Relaxed point defects in InAsZnSe (Pmn21)

Each is one defect in a periodic cell, named by the atoms that it adds and removes. Nearby atoms may have rearranged, and its site needn't be the most stable one. Unless it was free, the lattice is the bulk crystal's, which may come from another functional.

Zn in place of one As atom (As11In12Se12Zn13, charge +1), loosely relaxed in r2SCAN:
48
Lattice="0 8.346 -5.8656 0 8.346 5.8656 12.5637 0 0" pbc="T T T"
As 1.911 9.427 -4.553
As 6.199 9.545 -4.344
As 10.422 9.61 -4.331
Zn 2.15 11.382 -3.097
In 6.275 7.333 -2.964
In 2.076 7.36 -2.973
Zn 10.325 11.574 -2.969
In 10.475 7.431 -2.927
Zn 6.254 11.494 -2.909
Se 4.238 3.197 -1.577
Se 12.55 3.332 -1.58
Se 4.127 11.502 -1.561
Se 0.003 11.597 -1.604
Se 8.42 3.266 -1.505
Se 8.33 11.577 -1.499
As 0.004 7.169 -1.419
As 4.175 7.163 -1.442
As 8.377 7.159 -1.422
In 12.312 0.973 -0.267
Zn 4.287 5.155 -0.093
Zn 4.211 13.475 -0.054
Zn 8.333 13.587 -0.05
In 4.135 0.987 -0.038
In 8.307 1.032 0.04
Zn 8.356 5.214 0.014
Zn 12.556 5.195 0.001
In 4.173 9.317 0.029
In 8.37 9.332 0.008
In 0.003 9.273 0.083
Zn 0.029 13.084 0.308
Se 2.173 5.013 1.269
Se 6.298 5.112 1.415
Se 2.136 13.441 1.399
Se 6.282 13.465 1.38
Se 10.472 13.578 1.35
As 6.284 9.555 1.523
As 10.467 9.62 1.539
Se 10.57 5.3 1.553
As 2.082 9.479 1.616
In 2.064 7.19 2.94
In 6.335 7.345 2.902
Zn 6.352 11.529 2.937
Zn 10.475 11.623 2.901
Zn 2.104 11.495 2.983
Zn 12.53 5.617 3.183
In 10.853 7.912 3.513
As 4.201 7.119 4.436
As 8.456 7.223 4.436

Zn in place of one As atom (As11In12Se12Zn13, charge +3), relaxed in r2SCAN:
48
Lattice="0 8.346 -5.8656 0 8.346 5.8656 12.5637 0 0" pbc="T T T"
As 6.279 9.524 -4.377
As 2.199 9.51 -4.34
As 10.356 9.509 -4.342
In 6.279 7.322 -2.986
Zn 2.231 11.51 -2.953
In 2.113 7.318 -2.918
In 10.445 7.322 -2.918
Zn 6.28 11.478 -2.946
Zn 10.323 11.498 -2.938
Se 0.004 3.275 -1.589
Se 4.218 3.251 -1.551
Se 8.363 3.253 -1.556
Se 12.555 11.669 -1.616
As 12.56 7.184 -1.452
Se 4.22 11.56 -1.524
Se 8.335 11.561 -1.517
As 4.209 7.147 -1.422
As 8.351 7.145 -1.423
In 4.241 1.04 -0.095
In 8.317 1.044 -0.097
Zn 12.561 5.228 -0.054
Zn 4.263 5.184 -0.02
Zn 8.306 5.182 -0.024
In 0.012 9.3 0.019
In 4.224 9.335 -0.025
In 8.331 9.334 -0.027
Zn 4.238 13.498 -0.017
Zn 8.347 13.504 -0.018
In 12.558 1.527 0.34
Zn 0.008 13.067 0.385
Se 2.092 5.094 1.34
Se 6.285 5.088 1.411
Se 10.475 5.087 1.362
Se 2.134 13.464 1.403
Se 6.29 13.464 1.375
Se 10.446 13.467 1.404
As 6.28 9.535 1.539
As 2.098 9.592 1.512
As 10.474 9.597 1.488
In 2.173 7.354 2.807
In 10.349 7.365 2.776
In 6.273 7.305 2.886
Zn 6.287 11.526 2.908
Zn 2.154 11.523 2.982
Zn 10.424 11.517 2.971
Zn 0.005 5.822 3.506
As 4.156 7.137 4.459
As 8.394 7.142 4.453

Zn in place of one As atom (As11In12Se12Zn13, charge -1), relaxed in r2SCAN:
48
Lattice="0 8.346 -5.8656 0 8.346 5.8656 12.5637 0 0" pbc="T T T"
As 10.575 9.541 -4.443
As 2.003 9.557 -4.43
As 6.294 9.586 -4.307
In 2.059 7.369 -3.001
In 10.504 7.359 -3.005
Zn 2.109 11.493 -2.983
Zn 10.467 11.473 -2.982
In 6.28 7.354 -2.938
Zn 6.287 11.54 -2.881
Se 4.179 3.232 -1.551
Se 0.007 3.435 -1.603
Se 0.006 11.403 -1.569
Se 8.385 3.228 -1.548
Se 4.169 11.595 -1.529
Se 8.401 11.593 -1.527
As -0.001 7.157 -1.417
As 4.155 7.171 -1.445
As 8.406 7.166 -1.448
In 0.02 1.074 -0.392
Zn 12.552 13.347 -0.158
In 8.394 1.042 0.036
In 4.186 1.054 0.047
Zn 4.157 5.189 -0.024
Zn 8.396 5.186 -0.022
In 4.132 9.364 -0.01
In 8.434 9.36 -0.014
Zn 4.212 13.544 0.018
Zn 8.342 13.542 0.019
Zn 0 5.249 0.076
In -0.001 9.283 0.078
Se 2.063 13.486 1.319
Se 10.485 13.463 1.334
Se 6.278 5.117 1.371
Se 10.443 5.131 1.415
Se 2.115 5.155 1.419
As 6.283 9.563 1.451
Se 6.274 13.443 1.454
As 2.097 9.45 1.614
As 10.463 9.434 1.62
In 6.269 7.361 2.822
Zn 2.088 11.526 2.873
Zn 10.482 11.504 2.89
Zn 6.282 11.476 2.963
In 10.38 7.241 3.19
In 2.174 7.268 3.203
Zn 12.553 7.078 4.452
As 4.351 7.193 4.526
As 8.199 7.185 4.515

Zn in place of one As atom (As11In12Se12Zn13, charge -3), relaxed in r2SCAN:
48
Lattice="0 8.346 -5.8656 0 8.346 5.8656 12.5637 0 0" pbc="T T T"
As 6.287 9.534 -4.351
As 2.049 9.587 -4.322
As 10.536 9.579 -4.338
In 2.074 7.355 -2.974
In 10.489 7.355 -2.978
Zn 6.286 11.535 -2.962
In 6.28 7.341 -2.93
Zn 10.468 11.54 -2.934
Zn 2.096 11.556 -2.924
Se 0 3.268 -1.568
Se 4.226 3.183 -1.534
Se 8.339 3.178 -1.532
Se -0.001 11.615 -1.523
Se 4.217 11.634 -1.544
Se 8.352 11.628 -1.542
As 4.176 7.164 -1.42
As 8.387 7.172 -1.424
As 12.562 7.156 -1.41
In 0.023 0.875 -0.187
In -0.001 9.409 -0.064
In 4.147 0.963 0.026
In 8.429 0.962 0.029
Zn 0.001 5.159 -0.018
Zn 4.188 5.158 -0.027
Zn 8.37 5.164 -0.039
In 4.182 9.393 -0.036
In 8.395 9.393 -0.027
Zn 4.178 13.614 -0.01
Zn 8.374 13.615 -0.014
Zn 12.544 13.538 0.149
Se 2.123 5.094 1.324
Se 10.432 5.08 1.315
Se 6.283 5.15 1.378
Se 6.276 13.48 1.399
As 2.107 9.541 1.468
As 6.284 9.502 1.489
As 10.465 9.528 1.483
Se 2.169 13.421 1.486
Se 10.382 13.416 1.49
In 1.808 7.341 2.946
In 10.742 7.307 2.947
Zn 6.284 11.473 2.891
In 6.274 7.343 3.021
Zn 2.103 11.46 2.95
Zn 10.458 11.455 2.954
As 4.093 7.185 4.381
As 8.455 7.19 4.381
Zn 12.56 6.972 4.603

Zn in place of one As atom (As11In12Se12Zn13, charge +2, atomic moments summing to 0.6 μB), relaxed in r2SCAN:
48
Lattice="0 8.346 -5.8656 0 8.346 5.8656 12.5637 0 0" pbc="T T T"
As 2.191 9.511 -4.354
As 6.278 9.55 -4.366
As 10.362 9.519 -4.342
In 6.279 7.332 -3.004
Zn 2.198 11.546 -2.987
Zn 10.349 11.552 -2.975
In 2.103 7.321 -2.928
In 10.456 7.323 -2.927
Zn 6.28 11.509 -2.941
Se 4.226 3.24 -1.568
Se 8.348 3.244 -1.571
Se 12.562 3.275 -1.616
Se 12.555 11.701 -1.616
Se 4.198 11.561 -1.54
Se 8.35 11.573 -1.532
As 8.35 7.144 -1.445
As 4.209 7.152 -1.446
As 12.561 7.193 -1.448
In 4.25 1.032 -0.097
In 8.311 1.042 -0.093
Zn 0.002 5.222 -0.051
Zn 4.247 5.184 -0.041
Zn 8.332 5.18 -0.032
In 4.186 9.333 -0.031
In 8.36 9.334 -0.04
Zn 4.249 13.507 -0.037
Zn 8.312 13.536 -0.047
In 12.562 9.302 0.061
In 12.556 1.516 0.303
Zn 0.004 13.051 0.419
Se 2.122 5.091 1.293
Se 10.455 5.099 1.307
Se 6.286 5.096 1.381
Se 2.143 13.45 1.404
Se 6.284 13.454 1.383
Se 10.426 13.467 1.391
As 2.101 9.503 1.55
As 6.276 9.535 1.484
As 10.449 9.523 1.532
In 6.282 7.323 2.844
In 2.147 7.266 2.935
In 10.444 7.3 2.935
Zn 2.163 11.473 2.949
Zn 6.286 11.497 2.891
Zn 10.407 11.492 2.934
Zn 0.008 5.994 3.776
As 4.234 7.143 4.449
As 8.34 7.166 4.435

Zn in place of one As atom (As11In12Se12Zn13, charge -2, atomic moments summing to 0.6 μB), loosely relaxed in r2SCAN:
48
Lattice="0 8.346 -5.8656 0 8.346 5.8656 12.5637 0 0" pbc="T T T"
As 2.018 9.549 -4.354
As 6.26 9.521 -4.374
As 10.455 9.609 -4.274
In 2.079 7.342 -2.966
In 10.479 7.356 -2.957
Zn 6.273 11.505 -2.961
In 6.277 7.336 -2.945
Zn 2.103 11.501 -2.929
Zn 10.464 11.589 -2.9
Se 12.545 3.237 -1.554
Se 4.226 3.187 -1.527
Se 8.36 3.207 -1.538
Se 0.016 11.634 -1.527
Se 4.2 11.591 -1.533
Se 8.339 11.631 -1.539
As 0 7.158 -1.404
As 4.181 7.171 -1.418
As 8.372 7.159 -1.42
In 12.447 0.908 -0.094
In 0.005 9.419 -0.071
In 4.123 0.954 0.002
In 8.404 0.983 0.014
Zn 4.216 5.171 -0.032
Zn 8.375 5.171 -0.012
Zn 12.54 5.15 -0.026
In 4.172 9.367 0.008
In 8.354 9.385 -0.046
Zn 4.187 13.587 -0.022
Zn 8.401 13.616 -0.017
Zn 0.108 13.528 0.145
Se 2.122 5.021 1.29
Se 6.284 5.134 1.396
Se 10.447 5.134 1.359
As 10.448 9.614 1.424
Se 6.293 13.483 1.381
Se 10.454 13.463 1.44
As 2.075 9.492 1.518
As 6.282 9.512 1.516
Se 2.203 13.392 1.509
In 1.822 7.194 2.855
In 10.784 7.449 2.869
Zn 6.288 11.498 2.902
Zn 10.461 11.509 2.936
In 6.299 7.331 3.008
Zn 2.101 11.432 2.984
As 4.085 7.159 4.368
As 8.513 7.2 4.374
Zn 0.013 7.024 4.624

Zn in place of one In atom (As12In11Se12Zn13, charge -1), relaxed in r2SCAN:
48
Lattice="0 8.346 -5.8656 0 8.346 5.8656 12.5637 0 0" pbc="T T T"
As 1.958 9.532 -4.437
As 6.281 9.533 -4.36
As 10.605 9.531 -4.439
In 2.065 7.366 -2.991
In 10.49 7.367 -2.992
Zn 10.48 11.447 -2.967
Zn 2.091 11.453 -2.972
In 6.277 7.329 -2.944
Zn 6.283 11.499 -2.933
Se -0.001 3.145 -1.475
Se 4.181 3.226 -1.533
Se 8.381 3.227 -1.534
Se 0 11.588 -1.54
Se 4.181 11.57 -1.543
Se 8.382 11.57 -1.543
As 12.559 7.147 -1.415
As 4.162 7.165 -1.435
As 8.392 7.164 -1.434
Zn 0.001 1.047 -0.038
In 4.132 1.019 0.028
In 8.43 1.019 0.027
Zn 12.558 5.146 -0.021
Zn 4.168 5.19 -0.006
Zn 8.388 5.189 -0.005
In 0 9.365 -0.02
In 4.179 9.359 -0.011
In 8.384 9.359 -0.01
Zn 4.173 13.531 -0.001
Zn 8.385 13.53 0
Zn 0 13.577 -0.039
Se 2.086 5.119 1.408
Se 6.278 5.119 1.392
Se 10.473 5.115 1.409
Se 2.086 13.444 1.408
Se 6.279 13.45 1.4
Se 10.478 13.445 1.403
As 2.09 9.522 1.526
As 6.281 9.525 1.517
As 10.473 9.524 1.526
In 6.277 7.322 2.939
Zn 6.282 11.495 2.947
In 2.037 7.319 2.961
In 10.518 7.32 2.961
Zn 2.046 11.492 2.961
Zn 10.519 11.493 2.96
As 4.174 7.166 4.457
As 8.381 7.166 4.457
As 12.56 7.29 4.553

In in place of one Se atom (As12In13Se11Zn12, charge +1, atomic moments summing to 1.1 μB), relaxed in r2SCAN:
48
Lattice="0 8.346 -5.8656 0 8.346 5.8656 12.5637 0 0" pbc="T T T"
As 6.293 9.552 -4.363
As 2.122 9.513 -4.349
As 10.488 9.532 -4.319
In 6.28 7.344 -2.983
Zn 2.393 11.533 -3.037
Zn 10.132 11.561 -3.035
In 2.103 7.316 -2.919
In 10.455 7.329 -2.893
Zn 6.28 11.51 -2.944
In 12.559 11.579 -1.805
Se 0.004 3.21 -1.542
Se 4.188 3.224 -1.543
Se 8.385 3.225 -1.539
Se 4.273 11.564 -1.499
Se 8.282 11.581 -1.485
As 0.004 7.086 -1.407
As 4.213 7.156 -1.432
As 8.34 7.166 -1.421
In 0.015 1.036 -0.013
In 4.219 1.011 -0.039
In 8.386 1.03 -0.015
Zn 0.009 5.125 0.011
Zn 4.24 5.184 -0.036
Zn 8.334 5.186 -0.035
In 4.195 9.33 0.001
In 8.364 9.34 0.011
In 12.562 9.275 0.006
Zn 4.203 13.531 0.007
Zn 8.333 13.547 0.021
Zn 12.537 13.904 0.291
Se 2.143 5.128 1.342
Se 10.432 5.14 1.349
Se 6.29 5.112 1.396
Se 2.098 13.425 1.408
Se 6.269 13.448 1.421
Se 10.434 13.446 1.43
As 2.097 9.507 1.525
As 6.277 9.524 1.536
As 10.464 9.517 1.527
In 2.147 7.298 2.908
In 6.293 7.318 2.918
In 10.43 7.312 2.919
Zn 2.097 11.46 2.954
Zn 6.285 11.488 2.951
Zn 10.476 11.468 2.958
As 0.008 7.171 4.405
As 4.209 7.141 4.459
As 8.372 7.159 4.477

In in place of one Se atom (As12In13Se11Zn12, charge +3), loosely relaxed in r2SCAN:
48
Lattice="0 8.346 -5.8656 0 8.346 5.8656 12.5637 0 0" pbc="T T T"
As 2.115 9.45 -4.379
As 6.291 9.536 -4.316
As 10.465 9.464 -4.347
Zn 2.754 11.431 -3.264
Zn 9.785 11.456 -3.266
In 6.272 7.31 -2.964
In 2.15 7.309 -2.879
In 10.402 7.309 -2.863
Zn 6.282 11.489 -2.893
In 12.548 12.128 -2.51
Se 0.004 3.193 -1.547
Se 4.187 3.219 -1.522
Se 8.386 3.211 -1.52
As 4.222 7.135 -1.381
As 8.322 7.132 -1.379
As 12.562 7.105 -1.442
Se 4.27 11.567 -1.449
Se 8.289 11.583 -1.441
Zn 0.004 5.124 -0.063
In 4.254 1.003 -0.039
In 8.339 1 -0.031
In 12.561 1.034 -0.028
Zn 8.284 5.147 -0.023
Zn 4.263 5.152 -0.019
In 4.238 9.31 0.013
In 8.336 9.313 0.005
Zn 4.205 13.558 0.049
Zn 8.346 13.575 0.061
In 0.008 8.993 0.274
Zn 12.562 13.955 0.384
Se 2.08 5.127 1.412
Se 6.277 5.079 1.433
Se 10.474 5.132 1.403
Se 2.116 13.449 1.441
Se 6.276 13.438 1.431
Se 10.445 13.457 1.446
As 2.143 9.563 1.537
As 10.431 9.57 1.528
As 6.289 9.54 1.564
In 6.294 7.313 2.899
In 2.18 7.366 2.975
In 10.407 7.372 2.966
Zn 2.102 11.508 2.989
Zn 6.287 11.505 2.977
Zn 10.471 11.511 2.988
As 0.009 7.145 4.419
As 4.244 7.134 4.476
As 8.346 7.14 4.475

In in place of one Se atom (As12In13Se11Zn12, charge -1, atomic moments summing to 1.1 μB), relaxed in r2SCAN:
48
Lattice="0 8.346 -5.8656 0 8.346 5.8656 12.5637 0 0" pbc="T T T"
As 2.098 9.514 -4.394
As 6.275 9.571 -4.407
As 10.446 9.596 -4.356
In 6.268 7.39 -2.984
Zn 2.265 11.479 -2.997
Zn 10.29 11.659 -3.039
In 2.073 7.331 -2.941
In 10.495 7.399 -2.913
Zn 6.279 11.514 -2.945
In 12.501 11.764 -1.718
Se 4.193 3.243 -1.555
Se 8.381 3.242 -1.564
Se 0 3.264 -1.569
As 8.348 7.244 -1.454
Se 4.246 11.567 -1.519
Se 8.308 11.61 -1.536
As 0.014 7.133 -1.387
As 4.194 7.206 -1.437
In 0.155 9.481 -0.184
In 4.181 1.006 -0.062
In 12.537 1.074 -0.055
Zn 4.192 5.22 -0.053
Zn 8.311 5.249 -0.099
In 8.386 1.01 -0.049
Zn 12.556 5.164 -0.014
In 4.186 9.364 0.038
In 8.447 9.402 0.017
Zn 4.197 13.531 0.01
Zn 8.364 13.553 0.007
Zn 12.511 13.635 0.125
Se 2.128 5.122 1.349
Se 10.379 5.211 1.263
Se 6.268 5.124 1.36
Se 2.113 13.469 1.408
Se 6.28 13.48 1.414
As 6.318 9.545 1.514
As 10.594 9.533 1.465
Se 10.412 13.518 1.453
As 2.104 9.479 1.576
In 2.087 7.281 2.946
In 6.292 7.326 2.894
In 10.48 7.351 2.882
Zn 2.102 11.493 2.917
Zn 6.289 11.508 2.933
Zn 10.471 11.484 2.889
As 4.209 7.129 4.437
As 8.384 7.151 4.422
As 12.543 7.182 4.471

In in place of one Se atom (As12In13Se11Zn12, charge -3), loosely relaxed in r2SCAN:
48
Lattice="0 8.346 -5.8656 0 8.346 5.8656 12.5637 0 0" pbc="T T T"
As 6.281 9.547 -4.428
As 10.491 9.544 -4.447
As 2.049 9.554 -4.426
In 6.288 7.401 -2.968
Zn 2.198 11.529 -2.966
Zn 10.376 11.504 -2.976
In 2.048 7.435 -2.895
In 10.526 7.422 -2.913
Zn 6.286 11.457 -2.91
In 0 11.93 -1.865
Se 0 3.33 -1.571
Se 4.225 3.208 -1.507
Se 8.341 3.215 -1.517
Se 4.259 11.537 -1.511
Se 8.312 11.555 -1.511
As 4.211 7.249 -1.436
As 8.365 7.246 -1.436
As 0.002 7.33 -1.303
In 12.557 0.921 -0.269
Zn 8.329 5.248 -0.081
Zn 0.002 5.261 -0.073
Zn 4.233 5.25 -0.088
In 12.553 9.814 -0.112
In 4.14 0.942 -0.024
In 8.405 0.941 -0.049
Zn 4.201 13.495 0.026
Zn 8.373 13.506 0.032
In 4.134 9.37 0.088
In 8.436 9.378 0.081
Zn 0.052 13.123 0.351
Se 2.191 5.139 1.252
Se 10.38 5.137 1.251
Se 6.278 5.085 1.366
Se 6.286 13.46 1.449
Se 10.384 13.498 1.526
As 2.03 9.462 1.607
As 6.286 9.509 1.551
As 10.531 9.467 1.619
Se 2.216 13.5 1.559
In 2.015 7.207 2.948
In 10.531 7.206 2.948
In 6.266 7.273 2.909
Zn 2.133 11.459 2.969
Zn 6.282 11.474 2.961
Zn 10.435 11.48 2.96
As 4.179 7.087 4.432
As 8.361 7.082 4.42
As 12.554 6.776 4.554

In in place of one Se atom (As12In13Se11Zn12, charge +2, atomic moments summing to 0.5 μB), relaxed in r2SCAN:
48
Lattice="0 8.346 -5.8656 0 8.346 5.8656 12.5637 0 0" pbc="T T T"
As 2.076 9.467 -4.315
As 10.488 9.473 -4.298
As 6.286 9.591 -4.318
Zn 2.688 11.553 -3.265
Zn 9.906 11.574 -3.25
In 6.273 7.356 -2.984
Zn 6.287 11.543 -2.878
In 2.106 7.267 -2.842
In 10.441 7.269 -2.83
In 0.008 10.959 -2.427
Se 0.001 3.204 -1.527
Se 8.389 3.245 -1.517
Se 4.175 3.253 -1.516
Se 4.251 11.586 -1.459
Se 8.322 11.6 -1.459
As 12.56 7.062 -1.358
As 4.234 7.184 -1.402
As 8.309 7.183 -1.4
In 12.558 1.018 -0.06
In 4.234 1.05 -0.024
In 8.341 1.044 -0.023
Zn 0.004 5.092 0.032
Zn 4.258 5.216 -0.017
Zn 8.303 5.21 -0.021
In 0.012 9.306 -0.008
In 4.207 9.337 0.044
In 8.374 9.342 0.037
Zn 4.198 13.575 0.036
Zn 8.342 13.585 0.049
Zn 12.558 13.921 0.357
Se 10.421 5.185 1.347
Se 6.282 5.129 1.443
Se 2.143 5.179 1.357
Se 2.112 13.438 1.437
Se 10.441 13.447 1.44
Se 6.271 13.461 1.431
As 2.09 9.533 1.529
As 10.489 9.539 1.525
As 6.292 9.559 1.56
In 2.136 7.352 2.95
In 6.285 7.353 2.941
In 10.437 7.354 2.942
Zn 2.095 11.473 2.968
Zn 6.282 11.514 2.983
Zn 10.471 11.478 2.967
As 0.002 7.131 4.427
As 4.202 7.177 4.488
As 8.372 7.174 4.485

In in place of one Se atom (As12In13Se11Zn12, charge -2, atomic moments summing to 0.6 μB), loosely relaxed in r2SCAN:
48
Lattice="0 8.346 -5.8656 0 8.346 5.8656 12.5637 0 0" pbc="T T T"
As 2.131 9.511 -4.424
As 6.286 9.547 -4.43
As 10.469 9.581 -4.385
In 6.274 7.388 -2.99
Zn 2.165 11.484 -2.972
Zn 10.348 11.623 -2.99
In 2.055 7.369 -2.924
In 10.514 7.433 -2.882
Zn 6.283 11.458 -2.912
In 12.553 11.835 -1.823
Se 0.003 3.246 -1.544
Se 4.229 3.217 -1.516
Se 8.351 3.228 -1.521
Se 4.25 11.523 -1.527
Se 8.308 11.579 -1.518
As 4.206 7.209 -1.448
As 8.346 7.251 -1.445
As 0.016 7.314 -1.32
In 4.188 0.933 -0.08
In 0.008 0.954 -0.085
Zn 0.007 5.241 -0.084
Zn 4.233 5.236 -0.062
Zn 8.321 5.26 -0.088
In 8.407 0.969 -0.048
In 4.16 9.35 0.05
In 0.073 9.743 -0.014
Zn 4.19 13.465 0.019
Zn 8.356 13.526 0.032
In 8.432 9.391 0.053
Zn 12.478 13.308 0.29
Se 10.379 5.18 1.234
Se 2.175 5.117 1.258
Se 6.287 5.081 1.369
Se 6.271 13.447 1.444
As 6.294 9.507 1.536
Se 2.142 13.439 1.492
As 2.102 9.438 1.638
As 10.526 9.478 1.587
Se 10.356 13.502 1.552
In 2.058 7.18 2.943
In 10.502 7.241 2.927
In 6.285 7.273 2.899
Zn 2.138 11.443 2.982
Zn 6.286 11.467 2.958
Zn 10.443 11.458 2.964
As 4.204 7.056 4.428
As 8.37 7.106 4.433
As 12.551 6.954 4.523

In in place of one As atom (As11In13Se12Zn12, charge -2), loosely relaxed in r2SCAN:
48
Lattice="0 8.346 -5.8656 0 8.346 5.8656 12.5637 0 0" pbc="T T T"
As 6.287 9.536 -4.345
As 2.087 9.598 -4.299
As 10.492 9.597 -4.307
In 2.078 7.351 -2.968
In 10.481 7.35 -2.974
Zn 6.285 11.538 -2.967
In 6.279 7.338 -2.937
Zn 2.114 11.562 -2.899
Zn 10.457 11.56 -2.904
Se 0 3.283 -1.574
Se 4.23 3.185 -1.537
Se 8.333 3.182 -1.533
Se 0.004 11.566 -1.517
Se 4.227 11.639 -1.542
Se 8.344 11.635 -1.543
As 12.56 7.148 -1.418
As 4.179 7.161 -1.425
As 8.382 7.166 -1.429
In 0.014 1.036 -0.064
In 4.199 9.394 -0.06
In 8.374 9.394 -0.056
In 4.165 0.98 0.019
In 8.411 0.98 0.022
Zn -0.001 5.172 -0.013
Zn 4.201 5.159 -0.037
Zn 8.358 5.164 -0.044
In 0.002 9.367 -0.045
Zn 4.189 13.594 0
Zn 8.366 13.594 -0.004
Zn 12.551 13.389 0.216
Se 2.132 5.076 1.316
Se 10.424 5.074 1.312
Se 6.282 5.146 1.374
As 2.126 9.56 1.449
Se 6.278 13.475 1.404
As 6.284 9.51 1.481
As 10.444 9.552 1.455
Se 2.175 13.415 1.491
Se 10.379 13.405 1.497
In 2.011 7.335 2.849
In 10.54 7.321 2.851
Zn 6.284 11.474 2.89
In 6.275 7.344 2.975
Zn 10.44 11.446 2.969
Zn 2.12 11.457 2.96
As 4.151 7.18 4.407
As 8.4 7.185 4.407
In 12.559 6.988 4.576

In in place of one As atom (As11In13Se12Zn12, charge -1, atomic moments summing to 0.6 μB), loosely relaxed in r2SCAN:
48
Lattice="0 8.346 -5.8656 0 8.346 5.8656 12.5637 0 0" pbc="T T T"
As 6.269 9.523 -4.365
As 2.059 9.575 -4.318
As 10.442 9.604 -4.276
In 2.082 7.341 -2.966
In 10.475 7.35 -2.959
Zn 6.275 11.509 -2.962
In 6.279 7.334 -2.944
Zn 2.116 11.52 -2.889
Zn 10.438 11.561 -2.876
Se 12.555 3.276 -1.566
Se 4.231 3.197 -1.527
Se 8.351 3.207 -1.537
Se 0.003 11.579 -1.528
Se 4.214 11.612 -1.531
Se 8.327 11.631 -1.531
As 12.562 7.148 -1.42
As 4.181 7.167 -1.426
As 8.374 7.155 -1.424
In 8.338 9.383 -0.064
In 12.559 9.374 -0.07
In 4.141 0.988 0.009
In 8.396 0.999 0.008
In 12.496 1.074 -0.015
Zn 4.224 5.177 -0.036
Zn 8.365 5.171 -0.02
Zn 12.555 5.173 -0.018
In 4.193 9.376 -0.035
Zn 4.189 13.568 0.003
Zn 8.384 13.589 -0.001
Zn 0.058 13.363 0.216
Se 2.131 5.023 1.304
Se 10.445 5.089 1.347
Se 6.285 5.131 1.393
As 10.436 9.619 1.414
Se 6.287 13.481 1.39
As 2.093 9.55 1.47
As 6.277 9.518 1.508
Se 2.193 13.39 1.51
Se 10.425 13.438 1.46
In 2.043 7.262 2.745
In 10.574 7.4 2.76
Zn 6.286 11.497 2.9
In 6.294 7.332 2.967
Zn 2.122 11.44 2.998
Zn 10.448 11.49 2.96
As 4.126 7.165 4.41
As 8.464 7.188 4.403
In 0.019 7.02 4.606

In in place of one Zn atom (As12In13Se12Zn11, charge +1), relaxed in r2SCAN:
48
Lattice="0 8.346 -5.8656 0 8.346 5.8656 12.5637 0 0" pbc="T T T"
As 2.111 9.544 -4.367
As 10.453 9.544 -4.368
As 6.281 9.538 -4.339
In 2.162 7.324 -2.998
In 6.277 7.313 -2.971
In 10.394 7.324 -2.999
Zn 2.099 11.463 -2.896
Zn 6.282 11.497 -2.918
Zn 10.464 11.458 -2.891
Se 12.561 3.136 -1.615
Se 4.203 3.235 -1.545
Se 8.362 3.234 -1.543
As 12.56 7.303 -1.527
Se -0.001 11.584 -1.539
Se 4.189 11.571 -1.536
Se 8.373 11.571 -1.533
As 4.197 7.149 -1.414
As 8.358 7.147 -1.415
In 0.001 0.963 0.018
In 4.212 1.028 -0.025
In 8.353 1.026 -0.024
Zn 4.243 5.174 -0.017
Zn 8.318 5.173 -0.016
In 12.56 5.216 -0.028
In 0.001 9.419 0.027
In 4.21 9.359 -0.029
In 8.353 9.357 -0.028
Zn 0 13.526 0.002
Zn 4.189 13.519 -0.004
Zn 8.373 13.52 -0.002
Se 6.279 5.102 1.414
Se 2.094 13.452 1.388
Se 6.281 13.454 1.381
Se 10.471 13.453 1.386
Se 2.176 5.113 1.455
Se 10.381 5.108 1.456
As 2.119 9.528 1.506
As 6.281 9.534 1.521
As 10.444 9.526 1.505
In 6.277 7.326 2.911
Zn 2.154 11.502 2.904
Zn 6.283 11.516 2.918
Zn 10.409 11.502 2.901
In 2.111 7.368 2.961
In 10.444 7.366 2.96
As 12.56 7.141 4.444
As 4.202 7.157 4.467
As 8.353 7.156 4.466

In in place of one Zn atom (As12In13Se12Zn11, charge -1), relaxed in r2SCAN:
48
Lattice="0 8.346 -5.8656 0 8.346 5.8656 12.5637 0 0" pbc="T T T"
As 2.057 9.554 -4.336
As 6.276 9.623 -4.322
As 10.511 9.589 -4.333
In 6.284 7.348 -3.044
In 2.004 7.327 -2.912
In 10.558 7.352 -2.919
Zn 2.162 11.544 -2.929
Zn 6.282 11.567 -2.888
Zn 10.418 11.572 -2.914
Se 0.022 2.993 -1.94
Se 4.189 3.237 -1.573
Se 8.391 3.252 -1.569
Se 0.008 11.563 -1.57
As 4.208 7.144 -1.519
As 8.356 7.163 -1.514
Se 4.223 11.571 -1.487
Se 8.34 11.583 -1.488
As 12.556 6.937 -1.296
In 0.003 1.061 -0.092
Zn 4.273 5.22 -0.058
Zn 8.245 5.238 -0.056
In 0.004 9.268 -0.085
In 4.244 9.294 -0.068
In 8.33 9.315 -0.061
In 4.184 1.074 0.035
Zn 12.56 13.505 -0.044
Zn 4.187 13.557 -0.008
Zn 8.379 13.569 -0.007
In 8.376 1.1 0.051
In 12.509 4.412 0.544
Se 2.096 13.502 1.346
Se 6.256 5.137 1.4
As 2.139 9.509 1.399
As 10.439 9.524 1.406
Se 6.285 13.449 1.374
Se 10.47 13.509 1.353
As 6.285 9.518 1.515
Se 2.489 5.227 1.582
Se 9.998 5.265 1.623
Zn 2.183 11.49 2.76
Zn 10.416 11.499 2.775
In 6.286 7.338 2.945
Zn 6.295 11.501 2.925
In 2.143 7.425 2.957
In 10.414 7.455 2.978
As 0.001 7.152 4.424
As 4.214 7.229 4.513
As 8.346 7.254 4.531
